Relaxed structures from a DFT study of interstitial H inside the layer in free-standing monolayer 1T-PtSe2

They can include metastable forms and reference structures, such as a clean host or a free molecule. Learned potentials proposed many of the starting structures, and made any amorphous part.

A slab (HPt25Se50, net moment 1 μB), relaxed in HSE06:
76
Lattice="18.4601 0 0 -9.23 15.9869 0 0 0 19" pbc="T T F"
Se 2.111 1.197 8.001
Se 16.353 1.198 7.999
Se 5.57 1.105 8.077
Se 9.232 1.106 8.072
Se 12.893 1.105 8.075
Se 7.379 4.318 8.144
Se 11.083 4.318 8.143
Se 9.233 13.723 8.098
Se -1.842 13.835 8.13
Se 1.846 13.836 8.13
Se 0.002 4.195 8.225
Se 3.656 4.26 8.199
Se 14.806 4.261 8.196
Se -1.835 7.426 8.221
Se 1.839 7.426 8.222
Se 5.522 7.478 8.224
Se 9.231 7.519 8.222
Se 12.941 7.479 8.223
Se -3.689 10.638 8.201
Se 0.002 10.622 8.182
Se 3.693 10.638 8.201
Se -5.53 13.846 8.168
Se 5.534 13.846 8.166
Se 7.386 10.701 8.253
Se 11.078 10.7 8.253
H 9.235 15.135 8.578
Pt 3.766 0.02 9.411
Pt 7.407 0.012 9.39
Pt 11.057 0.012 9.389
Pt 14.699 0.022 9.409
Pt 5.549 3.208 9.434
Pt 9.231 3.222 9.415
Pt 12.914 3.208 9.433
Pt 0.002 12.78 9.446
Pt 1.845 3.115 9.504
Pt 16.618 3.116 9.502
Pt 0.002 6.343 9.519
Pt -3.678 6.372 9.523
Pt 3.681 6.371 9.524
Pt 7.384 6.417 9.499
Pt 11.079 6.417 9.499
Pt -5.53 9.606 9.531
Pt -1.838 9.571 9.501
Pt 1.842 9.571 9.501
Pt 5.533 9.606 9.531
Pt -7.365 12.848 9.543
Pt -3.674 12.79 9.47
Pt 3.679 12.79 9.469
Pt 7.37 12.849 9.542
Pt 9.232 9.632 9.553
Se 7.402 2.131 10.702
Se 11.061 2.131 10.702
Se -3.623 14.938 10.738
Se 0.002 14.931 10.714
Se 3.628 14.938 10.737
Se 3.742 2.105 10.754
Se 14.72 2.106 10.753
Se -1.833 5.269 10.832
Se 1.836 5.27 10.833
Se 5.551 5.309 10.789
Se 9.232 5.325 10.772
Se 12.912 5.309 10.788
Se -3.684 8.523 10.821
Se 0.002 8.497 10.805
Se 3.688 8.523 10.821
Se 7.384 8.538 10.833
Se 11.08 8.538 10.833
Se -1.831 11.725 10.773
Se 1.835 11.726 10.772
Se -5.521 11.763 10.813
Se 5.526 11.764 10.812
Se 0 2.098 10.915
Se 9.232 11.78 10.86
Pt 9.235 15.705 10.9
Se -6.999 14.921 11.001
Se 7.007 14.925 10.995

A slab (HPt25Se50, charge -1), relaxed in HSE06:
76
Lattice="18.4601 0 0 -9.23 15.9869 0 0 0 19" pbc="T T F"
Se 16.062 1.385 7.88
Se 12.823 1.102 8.245
Se -0.002 4.262 8.242
Se 14.687 4.331 8.245
Se 5.539 13.858 8.241
Se 1.934 1.005 8.34
Se 9.213 1.079 8.331
Se 3.706 4.254 8.312
Se 7.367 4.269 8.34
Se 11.017 4.298 8.306
Se -1.866 7.467 8.307
Se 1.85 7.459 8.287
Se 5.539 7.46 8.314
Se 9.217 7.473 8.34
Se 12.903 7.469 8.331
Se -0.001 10.659 8.312
Se 3.696 10.656 8.287
Se 7.4 10.651 8.312
Se 9.327 13.81 8.34
Se 1.83 13.87 8.307
Se 5.558 1.062 8.351
Se 11.09 10.643 8.351
Se -3.689 10.657 8.361
Se -5.505 13.837 8.403
Se -1.844 13.854 8.361
H 17.545 0.529 8.516
Pt 14.703 0.049 9.474
Pt 16.54 3.23 9.474
Pt 11.059 0.006 9.62
Pt 1.832 3.177 9.572
Pt 5.528 3.195 9.644
Pt 9.209 3.207 9.636
Pt 12.878 3.223 9.566
Pt -0.004 6.383 9.573
Pt 3.685 6.39 9.604
Pt 7.371 6.403 9.636
Pt 11.058 6.409 9.636
Pt 14.754 6.407 9.621
Pt -1.834 9.584 9.632
Pt 1.853 9.588 9.597
Pt 5.539 9.601 9.604
Pt 9.228 9.602 9.644
Pt 0.013 12.784 9.632
Pt 3.701 12.799 9.573
Pt 7.395 12.812 9.572
Pt -9.109 15.918 9.618
Pt -5.526 9.582 9.661
Pt -7.341 12.761 9.689
Pt -3.666 12.775 9.688
Pt -5.492 15.964 9.689
Pt -1.831 15.982 9.66
Se -0.083 2.107 10.76
Se 14.737 2.15 10.81
Se 7.364 15.006 10.76
Se 3.665 2.14 10.932
Se 11.072 2.14 10.912
Se -1.834 5.301 10.879
Se 1.825 5.314 10.877
Se 5.518 5.338 10.932
Se 9.214 5.339 10.944
Se 12.913 5.329 10.912
Se 0.019 8.503 10.901
Se 3.69 8.528 10.902
Se 7.366 8.54 10.932
Se 1.876 11.72 10.901
Se 5.541 11.75 10.877
Se 9.209 11.744 10.932
Se 3.722 14.925 10.879
Se 7.379 2.132 10.954
Se -3.668 8.531 10.961
Se 11.073 8.531 10.954
Se -5.497 11.687 10.995
Se -1.804 11.7 10.959
Se -3.639 14.905 10.995
Se 0.008 14.899 10.961
Se -7.173 14.8 11.12

A slab (HPt25Se50, charge +1), relaxed in rev-vdW-DF2:
76
Lattice="18.5935 0 0 -9.2967 16.1024 0 0 0 19" pbc="T T F"
Se 16.736 1.146 8.057
Se 1.866 1.063 8.177
Se 5.579 1.066 8.172
Se 9.296 1.066 8.172
Se 13.01 1.064 8.177
Se 0.005 4.307 8.163
Se 3.722 4.296 8.156
Se 7.438 4.295 8.154
Se 11.153 4.296 8.156
Se 14.871 4.306 8.163
Se -1.859 7.521 8.19
Se 1.852 7.523 8.181
Se 5.576 7.524 8.163
Se 9.3 7.524 8.163
Se 13.024 7.523 8.181
Se -3.714 10.734 8.2
Se -0.004 10.734 8.201
Se 3.709 10.742 8.192
Se 11.167 10.742 8.192
Se 7.438 10.754 8.182
Se -5.568 13.945 8.187
Se -1.859 13.946 8.192
Se 1.851 13.945 8.188
Se 5.567 13.938 8.183
Se 9.308 13.939 8.184
Pt 0.048 0 9.503
Pt 3.731 0 9.504
Pt 7.438 0 9.505
Pt 11.144 0 9.504
Pt 14.828 0 9.502
H 16.724 0.004 9.489
Pt -1.859 3.231 9.481
Pt 1.869 3.225 9.484
Pt 5.582 3.224 9.485
Pt 9.293 3.224 9.485
Pt 13.006 3.225 9.484
Pt -3.72 6.442 9.508
Pt 0.001 6.442 9.508
Pt 3.721 6.443 9.49
Pt 7.438 6.444 9.483
Pt 11.155 6.443 9.49
Pt -5.576 9.659 9.519
Pt -1.859 9.659 9.526
Pt 1.858 9.659 9.519
Pt 5.577 9.661 9.501
Pt 9.298 9.661 9.5
Pt -7.427 12.878 9.523
Pt -3.715 12.879 9.525
Pt -0.004 12.879 9.525
Pt 3.709 12.877 9.524
Pt 7.438 12.872 9.524
Se 0.011 2.163 10.823
Se 3.728 2.158 10.821
Se 7.438 2.156 10.817
Se 11.148 2.158 10.821
Se 14.864 2.163 10.822
Se -1.859 5.347 10.825
Se 1.87 5.36 10.817
Se 5.583 5.368 10.809
Se 9.292 5.368 10.809
Se 13.006 5.36 10.816
Se -3.721 8.578 10.846
Se 0.003 8.578 10.846
Se 3.727 8.58 10.828
Se 7.438 8.582 10.818
Se 11.149 8.58 10.827
Se 5.575 11.797 10.844
Se 9.301 11.796 10.844
Se -7.433 15.04 10.83
Se -3.718 15.037 10.837
Se -0.001 15.037 10.837
Se 3.715 15.04 10.83
Se -5.575 11.806 10.852
Se -1.859 11.807 10.856
Se 1.857 11.806 10.853
Se 7.439 14.96 10.943

A slab (HPt25Se50, net moment 1 μB), relaxed in rev-vdW-DF2:
76
Lattice="18.5935 0 0 -9.2967 16.1024 0 0 0 19" pbc="T T F"
Se 16.278 1.337 7.912
Se 0.008 4.301 8.25
Se 5.576 13.945 8.25
H 17.647 0.547 8.311
Se 1.944 1.03 8.322
Se 12.914 1.104 8.258
Se 3.734 4.288 8.322
Se 7.422 4.294 8.349
Se 11.103 4.324 8.319
Se 14.797 4.366 8.258
Se -1.874 7.527 8.328
Se 1.86 7.518 8.313
Se 5.577 7.515 8.328
Se 9.289 7.528 8.348
Se -0.004 10.737 8.344
Se 3.716 10.733 8.313
Se 7.45 10.725 8.322
Se 9.376 13.904 8.322
Se 1.841 13.962 8.328
Se 5.589 1.057 8.376
Se 9.274 1.074 8.355
Se 13.004 7.534 8.355
Se -3.713 10.737 8.385
Se 11.176 10.733 8.376
Se -5.54 13.934 8.399
Se -1.858 13.95 8.385
Pt 14.826 0.038 9.508
Pt 16.677 3.244 9.508
Pt 1.852 3.207 9.605
Pt 12.974 3.245 9.605
Pt -0.002 6.43 9.619
Pt 3.714 6.438 9.644
Pt 1.865 9.658 9.65
Pt 5.579 9.667 9.644
Pt 3.727 12.889 9.619
Pt 7.445 12.895 9.605
Pt -9.189 16.04 9.623
Pt 11.141 0.003 9.66
Pt 5.571 3.218 9.678
Pt 9.278 3.228 9.671
Pt 7.427 6.447 9.666
Pt 11.14 6.454 9.671
Pt 14.865 6.452 9.66
Pt -5.569 9.655 9.707
Pt -1.849 9.654 9.683
Pt 9.295 9.669 9.678
Pt -7.402 12.864 9.719
Pt -3.696 12.869 9.73
Pt 0.012 12.876 9.683
Pt -5.545 16.081 9.719
Pt -1.849 16.097 9.707
Se -0.067 2.123 10.829
Se 7.424 15.099 10.829
Se 14.849 2.162 10.872
Se -1.848 5.315 10.929
Se 1.844 5.347 10.941
Se 5.588 11.832 10.941
Se 3.77 15.046 10.929
Se 3.692 2.159 10.99
Se 7.433 2.153 11.017
Se 11.154 2.158 10.975
Se 5.564 5.374 10.986
Se 9.283 5.375 10.997
Se 13.005 5.364 10.975
Se -3.699 8.578 11.024
Se 0.016 8.56 10.977
Se 3.722 8.586 10.971
Se 7.425 8.597 10.986
Se 11.149 8.589 11.017
Se -1.824 11.788 11.033
Se 1.891 11.808 10.977
Se 9.273 11.826 10.99
Se 0.019 15.017 11.024
Se -5.551 11.785 11.06
Se -7.329 14.966 11.088
Se -3.685 15.017 11.06

A slab (HPt25Se50, charge -1), relaxed in rev-vdW-DF2:
76
Lattice="18.5935 0 0 -9.2967 16.1024 0 0 0 19" pbc="T T F"
Se 16.177 1.395 7.863
Se 12.919 1.114 8.225
Se -0.003 4.292 8.225
Se 14.791 4.357 8.225
Se 5.579 13.959 8.225
Se 1.951 1.015 8.312
Se 5.596 1.066 8.338
Se 9.278 1.085 8.316
Se 3.732 4.285 8.295
Se 7.42 4.298 8.323
Se 11.097 4.328 8.29
Se -1.88 7.521 8.294
Se 1.863 7.513 8.273
Se 5.578 7.515 8.299
Se 9.284 7.528 8.323
Se 12.997 7.525 8.316
Se -3.716 10.734 8.349
Se -0.001 10.736 8.299
Se 3.721 10.733 8.273
Se 7.452 10.728 8.296
Se 11.172 10.723 8.338
Se 9.393 13.906 8.313
Se -1.857 13.953 8.349
Se 1.843 13.97 8.294
Se -5.544 13.936 8.385
H 17.671 0.533 8.473
Pt 14.812 0.047 9.483
Pt 16.662 3.251 9.483
Pt 11.138 0.005 9.629
Pt 1.846 3.201 9.576
Pt 9.275 3.23 9.643
Pt 12.97 3.247 9.575
Pt -0.004 6.428 9.581
Pt 3.712 6.436 9.612
Pt 7.425 6.448 9.642
Pt 11.137 6.455 9.643
Pt 14.861 6.454 9.629
Pt -1.848 9.653 9.643
Pt 1.866 9.658 9.607
Pt 5.579 9.67 9.612
Pt 0.013 12.876 9.643
Pt 3.728 12.892 9.582
Pt 7.448 12.904 9.577
Pt -9.175 16.032 9.607
Pt 5.568 3.217 9.651
Pt -5.565 9.65 9.671
Pt 9.295 9.672 9.652
Pt -7.398 12.856 9.693
Pt -3.693 12.867 9.697
Pt -5.536 16.081 9.693
Pt -1.843 16.097 9.671
Se -0.081 2.116 10.786
Se 14.841 2.167 10.845
Se 7.424 15.115 10.786
Se 11.151 2.155 10.942
Se -1.847 5.332 10.908
Se 1.838 5.349 10.907
Se 13.006 5.368 10.942
Se 0.018 8.563 10.934
Se 3.718 8.589 10.935
Se 1.89 11.805 10.934
Se 5.584 11.836 10.908
Se 3.755 15.036 10.908
Se 7.433 2.148 10.985
Se 3.69 2.155 10.96
Se 5.558 5.375 10.962
Se 9.28 5.377 10.974
Se -3.695 8.594 10.997
Se 7.421 8.601 10.962
Se 11.153 8.592 10.985
Se -5.54 11.775 11.028
Se -1.819 11.785 10.992
Se 9.275 11.829 10.961
Se -3.671 15.013 11.028
Se 0.007 15.005 10.997
Se -7.249 14.92 11.137
